Relaxed structures from a DFT study of interstitial H near the interface of SiO2 on Si(001) (model 2)

They can include metastable forms and reference structures, such as a clean host or a free molecule. Learned potentials proposed many of the starting structures, and made any amorphous part.

A periodic cell (H7O84Si167, charge +1), relaxed in r2SCAN:
258
Lattice="12.1738 0 0 0 12.1738 0 0.0833 -0.0539 29.9199" pbc="T T T"
H 12.132 8.178 0.063
Si 9.067 6.941 0.201
Si 7.023 10.745 0.531
Si 4.111 5.246 0.665
O 7.855 7.927 0.669
Si 0.932 0.403 0.812
O 8.605 5.569 0.929
H 3.523 1.227 1.128
Si 10.061 3.002 1.087
O 3.876 6.797 1.068
Si 11.163 7.748 1.086
Si 4.91 1.755 1.215
Si 0.025 4.09 1.21
O 2.038 11.415 1.151
Si 10.905 11.638 1.258
Si 7.314 8.842 1.931
O 2.978 9.092 1.902
Si 6.145 0.047 2.207
Si 8.733 4.584 2.229
Si 1.131 2.329 2.294
Si 4.737 3.753 2.367
Si 3.542 7.644 2.419
Si 9.916 1.141 2.482
Si 12.053 6.059 2.458
Si 10.986 9.645 2.461
Si 2.507 10.559 2.459
Si 6.737 4.265 3.533
Si 5.591 7.995 3.517
Si 7.925 0.654 3.637
Si 9.025 9.182 3.627
Si 4.354 11.492 3.618
Si 2.957 2.997 3.675
Si 1.789 6.662 3.708
Si 10.273 5.45 3.821
Si 0.623 10.216 3.834
Si 11.644 1.808 3.872
Si 6.13 6.117 4.897
Si 3.675 1.156 4.977
Si 7.305 2.47 4.991
Si 9.636 7.34 5.042
Si 4.934 9.706 5.018
Si 8.485 10.986 5.021
Si 2.394 4.825 5.051
Si 0.04 12.098 5.132
Si 10.972 3.648 5.16
Si 1.22 8.418 5.166
Si 4.288 5.473 6.311
Si 1.891 0.56 6.418
Si 5.484 1.824 6.352
Si 9.107 3.029 6.425
Si 7.851 6.697 6.411
Si 11.492 7.881 6.437
Si 3.095 9.088 6.409
Si 6.699 10.357 6.414
Si 10.329 11.535 6.411
Si 0.615 4.265 6.488
Si 6.088 0.006 7.747
Si 4.881 3.652 7.718
Si 3.677 7.261 7.748
Si 9.733 1.189 7.766
Si 1.25 2.392 7.773
Si 8.501 4.867 7.766
Si 12.145 6.083 7.818
Si 7.274 8.523 7.772
Si 10.933 9.718 7.786
Si 2.475 10.91 7.778
Si 7.916 0.582 9.117
Si 11.582 1.776 9.118
Si 3.066 3.035 9.117
Si 6.682 4.247 9.127
Si 1.826 6.713 9.126
Si 5.454 7.914 9.139
Si 9.1 9.117 9.133
Si 0.617 10.329 9.121
Si 4.284 11.57 9.127
Si 10.313 5.459 9.156
Si 3.662 1.2 10.496
Si 7.285 2.389 10.467
Si 10.946 3.596 10.463
Si 2.441 4.869 10.457
Si 6.098 6.095 10.477
Si 9.726 7.311 10.495
Si 1.221 8.528 10.514
Si 4.862 9.749 10.501
Si 8.521 10.941 10.497
Si 12.189 12.129 10.512
Si 9.113 2.961 11.815
Si 0.597 4.25 11.79
Si 4.264 5.484 11.818
Si 6.689 10.367 11.848
Si 1.854 0.566 11.876
Si 5.481 1.791 11.871
Si 7.9 6.732 11.856
Si 11.538 7.941 11.859
Si 3.032 9.188 11.877
Si 10.361 11.502 11.873
Si 1.246 2.439 13.141
Si 8.501 4.826 13.091
Si 12.12 6.068 13.13
Si 3.686 7.33 13.15
Si 9.709 1.134 13.209
Si 4.901 3.66 13.173
Si 7.349 8.598 13.227
Si 10.974 9.721 13.329
Si 6.03 12.126 13.267
Si 2.422 10.946 13.356
Si 1.788 6.742 14.385
Si 11.593 1.796 14.453
Si 3.076 3.038 14.503
Si 6.732 4.271 14.528
Si 10.265 5.431 14.466
Si 5.508 7.966 14.518
Si 7.87 0.517 14.6
Si 9.132 9.17 14.713
Si 0.591 10.352 14.772
Si 4.265 11.502 14.753
Si 2.549 4.984 15.691
Si 7.402 2.448 15.843
Si 10.967 3.603 15.776
Si 6.352 6.205 15.819
Si 9.401 7.115 15.876
Si 12.14 0.146 16.024
Si 3.665 1.281 15.963
Si 1.153 8.353 15.977
Si 4.854 9.574 16.125
Si 8.481 10.986 16.169
O 7.866 6.652 16.432
Si 0.607 4.482 16.95
Si 4.218 6.035 17.034
Si 11.483 7.291 17.136
Si 5.571 1.988 17.195
Si 9.345 2.607 17.192
Si 10.096 0.276 17.265
Si 1.791 0.907 17.345
Si 3.204 8.226 17.298
O 12.125 5.855 17.594
Si 6.742 9.954 17.554
O 5.316 3.333 18.072
O 6.054 0.847 18.233
H 2.161 11.95 18.232
Si 1.456 2.992 18.515
O 11.332 8.089 18.531
O 9.12 3.384 18.64
Si 4.268 4.395 18.702
O 2.988 8.521 18.896
O 2.89 3.596 19.026
Si 6.019 11.614 19.022
O 9.885 10.161 19.178
O 8.831 7.835 19.414
Si 7.277 8.38 19.359
Si 10.477 11.648 19.425
O 6.248 7.114 19.494
Si 10.234 8.641 19.56
O 4.517 11.413 19.603
O 0.466 2.912 19.791
O 12.048 11.664 19.869
O 4.873 4.929 20.098
Si 8.89 3.214 20.244
O 7.056 11.695 20.266
O 7.881 1.98 20.489
Si 2.931 8.334 20.514
H 7.063 9.198 20.573
O 9.634 0.067 20.677
Si 5.372 6.361 20.658
O 2.315 0.04 20.794
O 10.303 2.881 20.948
O 1.427 7.93 20.94
Si 8.104 0.475 21.037
O 8.234 4.504 20.974
O 4.061 7.262 20.985
O 10.959 8.657 20.99
Si 3.649 11.294 20.962
Si 11.884 2.739 21.205
O 3.254 9.754 21.188
Si 0.744 12.09 21.186
Si 12.188 7.903 21.733
O 0.145 1.294 21.777
O 11.719 6.361 21.793
O 6.305 6 21.938
O 4.552 11.747 22.213
O 0.122 3.839 22.291
Si 7.335 4.791 22.31
O 0.665 10.956 22.306
H 7.91 0.369 22.484
O 6.583 3.417 22.751
Si 12.012 5.278 22.944
O 0.091 8.612 23.196
O 8.247 5.226 23.581
H 3.026 8.298 23.641
Si 12.225 10.19 23.574
O 1.156 5.778 23.709
Si 4.591 0.015 23.763
O 4.957 1.581 23.761
O 10.717 10.748 23.791
O 10.816 5.296 24.012
Si 6.112 2.641 24.098
O 3.134 11.912 24.412
Si 9.426 4.787 24.609
O 5.707 11.397 24.608
O 9.547 3.173 24.724
O 7.331 1.843 24.826
O 8.205 10.645 24.763
O 6.324 8.879 24.947
O 0.961 10.478 24.889
O 3.24 5.199 25.014
O 5.615 6.348 24.959
Si 9.726 11.095 25.022
O 5.503 3.741 25.101
O 9.669 0.537 25.235
Si 1.658 5.401 25.181
Si 6.723 10.393 25.334
Si 8.834 1.912 25.436
Si 4.747 5.096 25.501
Si 2.388 10.973 25.489
O 0.971 3.979 25.606
Si 6.048 7.603 25.878
O 3.332 9.726 25.9
O 9.205 5.455 26.071
O 1.285 6.614 26.193
O 10.299 10.176 26.224
O 2.91 2.439 26.543
O 7.383 7.251 26.724
O 0.444 1.558 26.82
Si 1.379 2.907 26.756
O 4.863 7.906 26.936
O 2.146 11.757 26.882
O 8.765 2.229 27.021
O 6.664 10.544 26.97
O 4.726 5.161 27.121
H 3.627 2.648 27.151
Si 8.278 6.025 27.267
Si 3.736 8.993 27.291
O 12.02 8.499 27.495
Si 1.095 7.429 27.579
Si 11.129 9.87 27.563
Si 0.897 0.229 27.665
O 7.307 4.815 27.763
O 2.428 8.292 27.932
O 12 11.209 27.855
O 5.434 2.917 28.08
O 1.16 3.687 28.143
Si 5.773 4.511 28.149
O 5.496 0.292 28.267
O 4.421 10.043 28.337
Si 5.827 10.866 28.344
O 9.282 0.146 28.495
Si 8.872 1.715 28.53
O 9.155 6.587 28.518
O 0.917 6.278 28.731
O 10.007 9.777 28.762
Si 5.863 1.673 29.035
O 1.269 0.737 29.167
O 7.456 1.809 29.301
Si 1.313 4.788 29.287
O 9.876 2.637 29.402
O 5.495 5.121 29.614
Si 9.393 11.084 29.574
O 2.878 4.726 29.765

A periodic cell (H7O84Si167, charge -1), relaxed in r2SCAN:
258
Lattice="12.1738 0 0 0 12.1738 0 0.0833 -0.0539 29.9199" pbc="T T T"
H 12.162 8.168 0.046
Si 9.087 6.954 0.192
Si 7.034 10.738 0.546
Si 0.966 0.365 0.747
Si 4.14 5.258 0.678
O 7.867 7.904 0.705
O 8.66 5.549 0.884
Si 10.07 2.974 1.075
O 3.959 6.816 1.078
Si 11.192 7.741 1.071
O 2.071 11.398 1.147
H 3.546 1.23 1.151
Si 4.93 1.768 1.224
Si 0.038 4.053 1.166
Si 10.932 11.619 1.224
O 3.01 9.088 1.911
Si 7.33 8.842 1.954
Si 6.165 0.052 2.214
Si 8.756 4.579 2.202
Si 1.152 2.299 2.252
Si 4.75 3.76 2.38
Si 12.081 6.032 2.42
Si 3.578 7.643 2.428
Si 11.017 9.641 2.45
Si 9.943 1.117 2.467
Si 2.534 10.556 2.462
Si 6.759 4.272 3.524
Si 5.613 8.001 3.531
Si 7.95 0.65 3.632
Si 9.058 9.181 3.618
Si 4.374 11.494 3.618
Si 2.959 2.991 3.663
Si 1.811 6.652 3.683
Si 11.672 1.791 3.847
Si 10.3 5.443 3.792
Si 0.65 10.21 3.825
Si 6.149 6.116 4.9
Si 3.688 1.159 4.971
Si 7.33 2.473 4.98
Si 2.402 4.822 5.042
Si 9.662 7.333 5.029
Si 4.953 9.714 5.027
Si 8.511 10.985 5.016
Si 10.991 3.638 5.134
Si 0.063 12.096 5.123
Si 1.237 8.409 5.153
Si 5.503 1.826 6.34
Si 4.302 5.467 6.303
Si 1.907 0.554 6.415
Si 9.132 3.027 6.416
Si 7.879 6.694 6.4
Si 11.517 7.874 6.425
Si 3.112 9.082 6.4
Si 6.723 10.355 6.408
Si 10.351 11.533 6.402
Si 0.626 4.26 6.477
Si 6.109 0.009 7.737
Si 4.894 3.651 7.713
Si 3.69 7.26 7.742
Si 9.751 1.187 7.759
Si 1.26 2.39 7.767
Si 8.518 4.863 7.762
Si 12.152 6.077 7.814
Si 7.296 8.521 7.766
Si 10.951 9.717 7.776
Si 2.491 10.909 7.772
Si 7.932 0.581 9.112
Si 11.595 1.771 9.118
Si 3.077 3.03 9.113
Si 6.701 4.242 9.122
Si 1.841 6.705 9.12
Si 5.476 7.908 9.129
Si 9.121 9.113 9.125
Si 0.63 10.324 9.114
Si 4.303 11.564 9.117
Si 10.33 5.454 9.157
Si 3.674 1.196 10.491
Si 7.297 2.384 10.469
Si 10.953 3.591 10.467
Si 2.45 4.866 10.458
Si 6.109 6.092 10.476
Si 9.735 7.311 10.493
Si 1.232 8.527 10.508
Si 4.879 9.749 10.489
Si 8.535 10.94 10.491
Si 12.202 12.126 10.512
Si 9.125 2.955 11.819
Si 0.609 4.242 11.791
Si 4.281 5.478 11.818
Si 6.702 10.362 11.844
Si 1.866 0.56 11.876
Si 5.489 1.786 11.868
Si 7.918 6.726 11.855
Si 11.55 7.935 11.86
Si 3.051 9.18 11.868
Si 10.369 11.499 11.875
Si 1.254 2.433 13.144
Si 8.507 4.82 13.096
Si 12.129 6.064 13.132
Si 3.694 7.331 13.146
Si 9.716 1.13 13.218
Si 4.905 3.652 13.178
Si 7.354 8.596 13.226
Si 10.979 9.718 13.333
Si 6.036 12.121 13.266
Si 2.434 10.939 13.352
Si 1.806 6.731 14.381
Si 11.604 1.789 14.459
Si 3.084 3.033 14.507
Si 6.743 4.265 14.528
Si 10.276 5.424 14.469
Si 5.52 7.96 14.521
Si 7.87 0.512 14.603
Si 9.13 9.165 14.719
Si 0.6 10.344 14.772
Si 4.269 11.496 14.756
Si 2.542 4.976 15.7
Si 10.976 3.598 15.783
Si 6.353 6.197 15.819
Si 7.398 2.442 15.851
Si 9.403 7.107 15.877
Si 12.147 0.139 16.032
Si 3.666 1.277 15.97
Si 1.159 8.342 15.972
Si 4.856 9.568 16.132
Si 8.469 10.985 16.177
O 7.869 6.644 16.438
Si 0.609 4.484 16.967
Si 4.223 6.027 17.037
Si 11.484 7.292 17.135
Si 5.567 1.985 17.202
Si 9.349 2.605 17.185
Si 10.09 0.271 17.258
Si 3.204 8.213 17.299
Si 1.795 0.906 17.358
O 12.122 5.858 17.613
Si 6.722 9.974 17.584
O 5.313 3.331 18.08
O 6.04 0.849 18.252
H 2.165 11.953 18.251
Si 1.46 2.995 18.526
O 11.326 8.118 18.515
O 9.13 3.396 18.63
Si 4.272 4.4 18.711
O 2.978 8.503 18.899
O 2.892 3.604 19.044
Si 5.994 11.635 19.071
O 9.86 10.164 19.212
O 8.83 7.83 19.407
Si 7.281 8.392 19.364
Si 10.456 11.655 19.42
O 6.238 7.136 19.498
Si 10.232 8.642 19.563
O 4.508 11.475 19.695
O 0.476 2.905 19.806
O 12.027 11.681 19.853
O 4.892 4.932 20.105
Si 8.896 3.243 20.234
O 7.049 11.724 20.301
O 7.879 2.016 20.485
Si 2.931 8.332 20.518
H 7.087 9.202 20.588
O 9.626 0.103 20.664
Si 5.376 6.37 20.665
O 2.259 0.007 20.833
O 10.304 2.91 20.946
Si 8.104 0.515 21.049
O 8.257 4.55 20.951
O 4.052 7.25 20.996
O 1.43 7.945 20.969
O 10.956 8.634 20.99
Si 3.614 11.301 21.039
Si 11.881 2.742 21.213
O 3.283 9.739 21.187
Si 0.686 12.075 21.206
O 0.106 1.292 21.788
O 11.746 6.359 21.81
Si 12.188 7.912 21.762
O 6.328 6.029 21.937
O 0.131 3.836 22.299
Si 7.374 4.83 22.302
O 0.528 10.939 22.303
O 4.434 11.768 22.328
H 7.93 0.424 22.498
O 6.641 3.449 22.73
Si 12.037 5.276 22.961
O 0.068 8.612 23.224
O 8.288 5.255 23.573
Si 12.121 10.197 23.614
O 5.007 1.66 23.705
O 1.186 5.752 23.727
O 10.563 10.669 23.754
Si 4.535 0.123 23.855
H 2.717 10.181 23.896
O 10.841 5.299 24.026
Si 6.162 2.691 24.085
Si 9.447 4.802 24.625
O 3.161 0.111 24.692
O 5.662 11.467 24.658
O 7.359 1.864 24.808
O 9.563 3.188 24.758
O 8.121 10.666 24.835
O 5.502 6.411 24.998
O 6.213 8.919 24.996
O 0.722 10.599 24.967
Si 9.663 11.069 25.036
O 5.587 3.81 25.083
O 3.223 5.093 25.054
O 9.664 0.522 25.225
Si 1.649 5.36 25.215
Si 2.396 10.838 25.229
Si 8.849 1.907 25.445
Si 6.632 10.426 25.39
Si 4.736 5.09 25.536
O 0.899 3.976 25.65
H 3.01 1.534 25.849
Si 5.977 7.639 25.938
O 3.318 9.671 26.001
O 9.219 5.492 26.072
O 1.322 6.618 26.185
O 10.245 10.146 26.231
O 2.885 2.35 26.371
Si 1.379 2.814 26.703
O 7.372 7.272 26.683
O 0.407 1.502 26.836
O 2.093 11.622 26.766
O 8.751 2.2 27.032
O 6.586 10.542 27.027
O 4.742 5.149 27.15
O 4.87 7.915 27.08
Si 8.278 6.071 27.256
Si 3.695 8.992 27.39
O 11.997 8.451 27.477
Si 11.113 9.832 27.549
Si 0.923 0.118 27.587
Si 1.085 7.396 27.588
O 7.332 4.858 27.77
O 11.962 11.162 27.883
O 2.403 8.234 28.028
O 5.568 2.908 28.073
O 1.373 3.599 28.113
Si 5.806 4.498 28.156
O 5.444 0.281 28.326
Si 5.768 10.857 28.412
O 9.304 0.098 28.469
Si 8.879 1.66 28.532
O 9.153 6.648 28.502
O 4.374 10.026 28.468
O 0.866 6.188 28.679
O 9.992 9.721 28.761
Si 5.878 1.664 29.045
O 1.321 0.639 29.103
Si 1.349 4.725 29.243
O 7.48 1.702 29.335
O 9.879 2.598 29.393
O 5.518 5.094 29.627
Si 9.403 11.046 29.561
O 2.876 4.78 29.819

A periodic cell (H7O84Si167, net moment 1 μB), relaxed in r2SCAN:
258
Lattice="12.1738 0 0 0 12.1738 0 0.0833 -0.0539 29.9199" pbc="T T T"
H 12.079 8.168 0.036
Si 9.034 6.941 0.212
Si 7.017 10.754 0.566
Si 4.098 5.256 0.667
O 7.828 7.941 0.654
Si 0.925 0.419 0.82
O 8.561 5.566 0.918
O 3.867 6.811 1.047
H 3.509 1.243 1.095
Si 10.046 3.013 1.087
Si 11.136 7.748 1.09
O 2.035 11.427 1.123
Si 4.896 1.766 1.213
Si 0.006 4.094 1.22
Si 10.902 11.648 1.256
O 2.981 9.108 1.863
Si 7.305 8.838 1.953
Si 6.131 0.066 2.223
Si 8.72 4.59 2.234
Si 1.129 2.338 2.299
Si 4.731 3.765 2.365
Si 3.535 7.661 2.408
Si 2.503 10.569 2.442
Si 9.909 1.156 2.478
Si 12.047 6.069 2.459
Si 10.982 9.656 2.458
Si 6.731 4.272 3.536
Si 5.577 8.005 3.509
Si 7.922 0.665 3.639
Si 9.024 9.188 3.621
Si 4.336 11.502 3.616
Si 2.954 3.008 3.681
Si 1.793 6.68 3.697
Si 10.262 5.461 3.814
Si 0.629 10.223 3.82
Si 11.637 1.816 3.874
Si 6.12 6.128 4.892
Si 3.672 1.168 4.979
Si 7.3 2.481 4.992
Si 2.387 4.843 5.049
Si 9.64 7.35 5.045
Si 4.932 9.719 5.016
Si 8.486 10.994 5.017
Si 0.043 12.107 5.128
Si 10.961 3.661 5.157
Si 1.216 8.433 5.165
Si 4.286 5.482 6.31
Si 1.888 0.564 6.42
Si 5.482 1.83 6.356
Si 9.105 3.034 6.428
Si 7.853 6.701 6.4
Si 11.5 7.886 6.438
Si 3.098 9.096 6.403
Si 6.7 10.362 6.406
Si 10.331 11.539 6.406
Si 0.611 4.27 6.484
Si 6.095 0.012 7.746
Si 4.877 3.662 7.723
Si 3.677 7.272 7.749
Si 9.736 1.195 7.763
Si 1.246 2.399 7.773
Si 8.498 4.874 7.767
Si 12.144 6.089 7.82
Si 7.278 8.53 7.766
Si 10.938 9.727 7.782
Si 2.479 10.921 7.777
Si 7.922 0.582 9.117
Si 11.581 1.778 9.121
Si 3.065 3.036 9.12
Si 6.686 4.25 9.131
Si 1.835 6.713 9.127
Si 5.465 7.916 9.134
Si 9.108 9.117 9.125
Si 0.62 10.332 9.117
Si 4.291 11.568 9.126
Si 10.319 5.46 9.156
Si 3.667 1.201 10.496
Si 7.292 2.39 10.471
Si 10.944 3.6 10.47
Si 2.446 4.872 10.463
Si 6.098 6.1 10.483
Si 9.729 7.314 10.495
Si 1.226 8.535 10.511
Si 4.874 9.753 10.496
Si 8.529 10.944 10.493
Si 12.194 12.132 10.515
Si 9.121 2.962 11.823
Si 0.603 4.249 11.795
Si 4.274 5.479 11.827
Si 6.702 10.364 11.849
Si 1.858 0.558 11.878
Si 5.486 1.791 11.87
Si 7.915 6.726 11.858
Si 11.547 7.937 11.86
Si 3.046 9.178 11.87
Si 10.364 11.5 11.874
Si 1.256 2.437 13.139
Si 8.507 4.824 13.107
Si 12.124 6.069 13.136
Si 9.716 1.133 13.213
Si 4.911 3.657 13.186
Si 3.686 7.329 13.156
Si 7.359 8.596 13.228
Si 10.983 9.716 13.327
Si 2.433 10.936 13.349
Si 6.04 12.125 13.268
Si 1.797 6.729 14.399
Si 11.605 1.793 14.451
Si 3.088 3.031 14.503
Si 6.745 4.266 14.544
Si 10.278 5.431 14.481
Si 5.526 7.946 14.515
Si 7.876 0.52 14.605
Si 9.151 9.15 14.715
Si 4.271 11.495 14.748
Si 0.604 10.335 14.77
Si 2.537 4.962 15.703
Si 10.969 3.594 15.783
Si 6.359 6.2 15.829
Si 7.405 2.441 15.868
Si 9.408 7.105 15.901
Si 12.163 0.137 16.014
Si 3.676 1.275 15.961
Si 1.153 8.344 15.996
Si 4.867 9.565 16.107
Si 8.499 10.979 16.152
O 7.87 6.654 16.47
Si 0.607 4.459 16.962
Si 4.223 6.024 17.026
Si 10.105 0.283 17.23
Si 5.567 1.979 17.201
Si 9.36 2.601 17.195
Si 11.489 7.263 17.165
Si 1.81 0.894 17.345
Si 3.224 8.215 17.267
Si 6.753 9.958 17.533
O 12.139 5.832 17.63
O 5.311 3.322 18.088
H 2.184 11.947 18.248
O 6.013 0.855 18.288
Si 1.467 2.973 18.517
O 11.336 7.986 18.63
O 9.186 3.352 18.682
Si 4.262 4.393 18.691
O 3.015 8.538 18.89
Si 6.041 11.599 19.018
O 2.887 3.6 19.052
O 9.968 10.162 19.165
Si 7.246 8.405 19.352
Si 10.514 11.674 19.372
O 6.261 7.098 19.479
O 8.81 7.886 19.512
Si 10.231 8.646 19.57
O 4.555 11.341 19.648
O 0.52 2.861 19.845
O 12.091 11.697 19.837
O 4.873 4.914 20.105
Si 8.945 3.199 20.274
O 7.095 11.688 20.26
Si 2.989 8.323 20.478
O 7.938 1.97 20.55
Si 5.394 6.34 20.634
H 6.96 9.195 20.575
O 9.687 0.052 20.663
O 2.35 0.003 20.867
O 1.479 7.878 20.945
Si 8.154 0.446 21.034
O 10.353 2.9 21.025
O 8.278 4.493 21.001
O 4.091 7.255 20.997
O 10.979 8.678 21.033
Si 3.686 11.246 20.992
Si 11.934 2.709 21.243
O 3.235 9.717 21.24
Si 0.764 12.081 21.162
Si 12.202 7.814 21.579
O 0.174 1.253 21.836
O 11.718 6.305 21.752
O 6.32 5.99 21.926
O 0.607 10.863 22.23
O 0.204 3.812 22.348
Si 7.331 4.772 22.299
O 4.591 11.676 22.251
H 7.974 0.3 22.482
O 6.566 3.398 22.72
Si 11.989 5.241 22.946
O 0.138 8.546 23.2
O 8.195 5.202 23.609
Si 12.205 10.27 23.574
O 4.942 1.569 23.745
Si 4.601 0.001 23.779
O 1.048 5.919 23.756
O 10.683 10.7 23.784
H 0.531 7.938 23.861
O 10.758 5.291 23.959
Si 6.089 2.644 24.073
O 3.128 11.889 24.404
Si 9.389 4.767 24.615
O 9.549 3.156 24.71
O 5.698 11.421 24.677
O 7.309 1.868 24.822
O 8.181 10.604 24.767
O 5.559 6.366 24.945
O 0.981 10.438 24.85
O 5.442 3.756 25.038
O 3.191 5.253 24.959
O 6.266 8.887 24.953
Si 9.686 11.079 25.035
O 9.64 0.52 25.195
Si 1.623 5.451 25.205
Si 8.816 1.908 25.431
Si 6.702 10.382 25.375
Si 4.698 5.103 25.474
Si 2.399 10.974 25.507
O 0.927 4.032 25.595
Si 6.02 7.599 25.881
O 3.293 9.694 25.905
O 9.202 5.443 26.074
O 1.273 6.704 26.177
O 10.305 10.162 26.204
O 2.895 2.521 26.458
Si 1.361 2.941 26.741
O 7.376 7.242 26.678
O 0.44 1.582 26.793
O 2.118 11.777 26.866
O 8.776 2.22 27.006
O 4.845 7.9 26.953
O 6.679 10.515 27
H 3.6 2.61 27.112
O 4.665 5.145 27.087
Si 8.25 6.013 27.265
Si 3.732 8.998 27.322
O 12.016 8.534 27.487
Si 1.082 7.458 27.619
Si 11.104 9.893 27.582
Si 0.874 0.262 27.668
O 7.248 4.808 27.698
O 11.973 11.242 27.812
O 2.419 8.31 27.966
O 5.385 2.908 28.051
O 1.157 3.707 28.125
Si 5.719 4.501 28.125
O 5.514 0.296 28.244
O 4.416 10.071 28.324
Si 5.845 10.872 28.385
O 9.244 0.151 28.491
Si 8.862 1.726 28.533
O 9.109 6.577 28.515
O 0.897 6.27 28.705
O 9.978 9.801 28.752
Si 5.842 1.682 29.034
O 1.254 0.759 29.156
O 7.435 1.866 29.267
Si 1.296 4.784 29.308
O 9.875 2.646 29.385
O 5.464 5.13 29.577
Si 9.367 11.105 29.602
O 2.867 4.742 29.746
